Relaxed structures: Im-3m Na(110) on R-3m PdCoO2(01-15)

8 cells of Na(110) on 5 of PdCoO2(01-15), with [1-1-1] along [12-3-1]; the film is strained by +2.1% and +0.0% in the plane and −0.9% along its normal. The learned potential PET-MAD placed the film on the substrate, for up to three pairs of terminations. DFT then relaxed up to 6 Å on each side of the interface, with the rest of the substrate held and the rest of the film rigid, and the same atoms of each slab alone.

The interface (Co30Na32O60Pd30), relaxed in r2SCAN+rVV10:
152
Lattice="1.4085 7.1764 0 -14.0851 0 0 0 0 34.56" pbc="T T F"
Pd -12.671 3.227 6.562
Pd -9.854 3.227 6.562
Pd -7.037 3.227 6.562
Pd -4.22 3.227 6.562
Pd -1.403 3.227 6.562
O -11.27 6.143 7.237
O -8.453 6.143 7.237
O -5.636 6.143 7.237
O -2.819 6.143 7.237
O -0.002 6.143 7.237
Co -11.269 0.137 7.444
Co -8.452 0.137 7.444
Co -5.635 0.137 7.444
Co -2.818 0.137 7.444
Co -0.001 0.137 7.444
O -12.678 1.421 7.499
O -9.861 1.421 7.499
O -7.044 1.421 7.499
O -4.227 1.421 7.499
O -1.41 1.421 7.499
Pd -11.269 4.577 8.448
Pd -8.452 4.577 8.448
Pd -5.635 4.577 8.448
Pd -2.818 4.577 8.448
Pd -0.001 4.577 8.448
O -11.269 0.373 9.281
O -8.452 0.373 9.281
O -5.635 0.373 9.281
O -2.818 0.373 9.281
O -0.001 0.373 9.281
Co -12.678 1.625 9.397
Co -9.861 1.625 9.397
Co -7.044 1.625 9.397
Co -4.227 1.625 9.397
Co -1.41 1.625 9.397
O -11.269 2.878 9.535
O -8.452 2.878 9.535
O -5.635 2.878 9.535
O -2.818 2.878 9.535
O -0.001 2.878 9.535
Pd -12.677 5.912 10.426
Pd -9.86 5.912 10.426
Pd -7.042 5.912 10.426
Pd -4.226 5.912 10.426
Pd -1.409 5.912 10.426
O -12.677 1.768 11.282
O -9.86 1.768 11.282
O -7.043 1.768 11.282
O -4.226 1.768 11.282
O -1.409 1.768 11.282
Co -11.269 3.014 11.42
Co -8.452 3.014 11.42
Co -5.635 3.014 11.42
Co -2.818 3.014 11.42
Co -0.001 3.014 11.42
O -12.677 4.268 11.544
O -9.86 4.268 11.544
O -7.043 4.268 11.544
O -4.226 4.268 11.544
O -1.409 4.268 11.544
Pd -12.677 0.133 12.424
Pd -9.86 0.133 12.424
Pd -7.042 0.133 12.424
Pd -4.226 0.133 12.424
Pd -1.409 0.133 12.424
O -11.272 3.163 13.301
O -8.451 3.17 13.296
O -5.631 3.166 13.3
O -2.814 3.157 13.305
O 0 3.156 13.307
Co -12.679 4.411 13.44
Co -9.863 4.418 13.429
Co -7.04 4.42 13.425
Co -4.221 4.413 13.434
Co -1.406 4.409 13.442
O -8.452 5.663 13.539
O -5.628 5.662 13.543
O -11.274 5.664 13.561
O -2.811 5.662 13.563
O -0.001 5.662 13.569
Pd -11.28 1.519 14.415
Pd -8.447 1.531 14.407
Pd -5.627 1.526 14.419
Pd -2.813 1.511 14.428
Pd 0 1.511 14.435
O -12.675 4.539 15.341
O -1.407 4.536 15.342
O -9.855 4.558 15.313
O -7.039 4.575 15.306
O -4.227 4.553 15.327
Co -8.445 5.821 15.42
Co -5.631 5.821 15.428
Co -11.267 5.804 15.45
Co -2.816 5.804 15.451
Co 0.004 5.801 15.461
O -1.405 7.045 15.545
O -9.866 7.052 15.518
O -7.038 7.068 15.511
O -4.215 7.056 15.521
O -12.674 7.047 15.555
Pd -9.866 2.865 16.393
Pd -7.049 2.908 16.405
Pd -4.222 2.876 16.449
Pd -12.67 2.865 16.484
Pd -1.405 2.851 16.476
Co -8.447 0.105 17.338
O -8.418 6.023 17.296
O -5.65 6.038 17.306
Co -14.065 0.082 17.415
Co -11.243 0.084 17.357
Co -5.651 0.126 17.351
Co -2.822 0.093 17.394
O -11.225 5.975 17.363
O -2.851 6.002 17.362
O 0.009 5.988 17.374
O -9.847 1.277 17.574
O -7.055 1.297 17.56
O -12.643 1.271 17.716
O -4.24 1.287 17.651
O -1.409 1.269 17.726
Na -9.464 4.642 18.494
Na -4.467 4.779 18.52
Na -1.461 4.759 18.468
Na -12.589 4.79 18.568
Na 0.064 2.004 19.35
Na -6.485 2.396 19.333
Na -10.902 1.944 19.362
Na -3.015 1.968 19.371
Na -10.917 6.637 21.857
Na -3.844 6.734 21.873
Na -0.863 4.626 22.025
Na -7.79 4.788 21.991
Na -8.556 1.206 22.15
Na -1.454 0.984 22.344
Na -11.727 3.187 22.322
Na -4.562 3.167 22.296
Na -10.435 0.312 25.057
Na -3.392 0.312 25.057
Na -13.604 2.106 25.057
Na -6.561 2.106 25.057
Na -9.731 3.9 25.057
Na -2.688 3.9 25.057
Na -12.9 5.694 25.057
Na -5.857 5.694 25.057
Na -8.498 1.213 27.984
Na -1.456 1.213 27.984
Na -11.667 3.007 27.984
Na -4.625 3.007 27.984
Na -7.794 4.801 27.984
Na -0.751 4.801 27.984
Na -10.963 6.595 27.984
Na -3.92 6.595 27.984

The strained slab of Im-3m Na(110) alone (Na32), relaxed in r2SCAN+rVV10:
32
Lattice="1.4085 7.1764 0 -14.0851 0 0 0 0 22.4" pbc="T T F"
Na -10.412 0.309 6.808
Na -3.37 0.309 6.808
Na -13.581 2.103 6.808
Na -6.539 2.103 6.808
Na -9.708 3.897 6.808
Na -2.665 3.897 6.808
Na -12.877 5.691 6.808
Na -5.835 5.691 6.808
Na -8.476 1.206 9.738
Na -1.433 1.206 9.738
Na -11.645 3 9.738
Na -4.602 3 9.738
Na -7.771 4.794 9.738
Na -0.729 4.794 9.738
Na -10.94 6.588 9.738
Na -3.898 6.588 9.738
Na -10.411 0.304 12.665
Na -3.369 0.304 12.665
Na -13.58 2.098 12.665
Na -6.538 2.098 12.665
Na -9.707 3.892 12.665
Na -2.664 3.892 12.665
Na -12.876 5.686 12.665
Na -5.833 5.686 12.665
Na -8.474 1.205 15.592
Na -1.432 1.205 15.592
Na -11.643 2.999 15.592
Na -4.601 2.999 15.592
Na -7.77 4.793 15.592
Na -0.727 4.793 15.592
Na -10.939 6.587 15.592
Na -3.897 6.587 15.592

The interface (Co30Na32O60Pd30), relaxed in r2SCAN+rVV10:
152
Lattice="1.4085 7.1764 0 -14.0851 0 0 0 0 34.56" pbc="T T F"
O -12.678 4.764 6.761
O -9.861 4.764 6.761
O -7.044 4.764 6.761
O -4.227 4.764 6.761
O -1.41 4.764 6.761
Co -11.269 5.932 6.98
Co -8.452 5.932 6.98
Co -5.635 5.932 6.98
Co -2.818 5.932 6.98
Co -0.001 5.932 6.98
O -9.86 7.172 7.008
O -7.043 7.172 7.008
O -4.226 7.172 7.008
O -1.409 7.172 7.008
O 1.408 7.172 7.008
Pd -12.678 3.2 7.928
Pd -9.861 3.2 7.928
Pd -7.044 3.2 7.928
Pd -4.227 3.2 7.928
Pd -1.41 3.2 7.928
O -11.268 6.178 8.79
O -8.451 6.178 8.79
O -5.634 6.178 8.79
O -2.817 6.178 8.79
O 0 6.178 8.79
Co -11.27 0.242 8.864
Co -8.453 0.242 8.864
Co -5.635 0.242 8.864
Co -2.819 0.242 8.864
Co -0.001 0.242 8.864
O -12.677 1.494 8.995
O -9.86 1.494 8.995
O -7.043 1.494 8.995
O -4.226 1.494 8.995
O -1.409 1.494 8.995
Pd -11.269 4.53 9.911
Pd -8.452 4.53 9.911
Pd -5.635 4.53 9.911
Pd -2.818 4.53 9.911
Pd -0.001 4.53 9.911
O -11.268 0.392 10.769
O -8.451 0.392 10.769
O -5.634 0.392 10.769
O -2.817 0.392 10.769
O 0 0.392 10.769
Co -12.678 1.629 10.891
Co -9.861 1.629 10.891
Co -7.043 1.629 10.891
Co -4.226 1.629 10.891
Co -1.409 1.629 10.891
O -11.268 2.883 11.026
O -8.451 2.883 11.026
O -5.634 2.883 11.026
O -2.817 2.883 11.026
O 0 2.883 11.026
Pd -12.677 5.927 11.898
Pd -9.86 5.927 11.898
Pd -7.043 5.927 11.898
Pd -4.226 5.927 11.898
Pd -1.409 5.927 11.898
O -12.671 1.781 12.784
O -9.854 1.769 12.782
O -7.035 1.758 12.784
O -4.213 1.774 12.783
O -1.399 1.782 12.78
Co -11.259 3.024 12.904
Co -8.439 3.01 12.908
Co -5.624 3.014 12.908
Co -2.806 3.025 12.904
Co 0.01 3.028 12.906
O -12.665 4.279 13.027
O -9.844 4.264 13.013
O -7.03 4.263 13.024
O -4.221 4.272 13.024
O -1.398 4.276 13.013
Pd -12.664 0.149 13.907
Pd -9.839 0.123 13.896
Pd -7.034 0.11 13.909
Pd -4.206 0.14 13.907
Pd -1.386 0.152 13.908
O -8.438 3.129 14.806
O -5.611 3.132 14.801
O -11.253 3.174 14.79
O -2.779 3.163 14.791
O 0.023 3.18 14.799
Co -12.655 4.427 14.913
Co -9.839 4.407 14.891
Co -7.022 4.383 14.916
Co -4.2 4.395 14.914
Co -1.379 4.433 14.891
O -8.42 5.632 14.974
O -5.615 5.64 15.04
O -11.242 5.663 14.982
O -2.796 5.67 15.004
O 0.032 5.691 15.009
Pd -5.631 1.444 15.9
Pd -11.21 1.525 15.911
Pd -8.409 1.448 15.954
Pd -2.764 1.522 15.958
Pd 0.044 1.55 15.978
O -7.055 4.529 16.806
O -4.155 4.534 16.793
O -12.641 4.627 16.817
O -9.858 4.638 16.773
O -1.345 4.631 16.753
Co -11.221 5.93 16.803
Co -8.42 5.869 16.796
Co -5.611 5.74 16.923
Co -2.795 5.849 16.854
Co 0.057 5.893 16.867
O -9.792 7.075 17.049
O -6.997 6.975 17.102
O -4.209 7.005 17.124
O -12.604 7.108 17.181
O -1.385 7.078 17.215
Pd -9.741 2.866 17.945
Pd -6.954 2.572 18.024
Pd -0.055 3.395 18.189
Pd -2.736 3.519 18.219
Na -4.319 1.374 18.306
Na -12.283 1.173 18.53
Na -1.33 1.009 18.614
Na -11.755 4.439 18.978
Na -8.919 0.645 19.082
Pd -5.158 4.143 19.229
Na -8.009 4.698 19.241
Na -4.73 6.869 19.311
Na -1.348 5.543 19.435
Na -6.564 2.346 21.118
Na -3.114 3.459 21.145
Na 0.214 2.582 21.191
Na -10.017 3.066 21.399
Na 1.103 6.022 21.821
Na -9.475 6.828 21.789
Na -5.934 5.513 21.858
Na -3.718 0.13 22.022
Na -8.726 1.008 24.58
Na -1.683 1.008 24.58
Na -11.895 2.802 24.58
Na -4.853 2.802 24.58
Na -8.022 4.596 24.58
Na -0.979 4.596 24.58
Na -11.191 6.39 24.58
Na -4.148 6.39 24.58
Na -10.662 0.115 27.507
Na -3.62 0.115 27.507
Na -6.789 1.909 27.507
Na 0.253 1.909 27.507
Na -9.958 3.703 27.507
Na -2.916 3.703 27.507
Na -6.085 5.497 27.507
Na 0.958 5.497 27.507
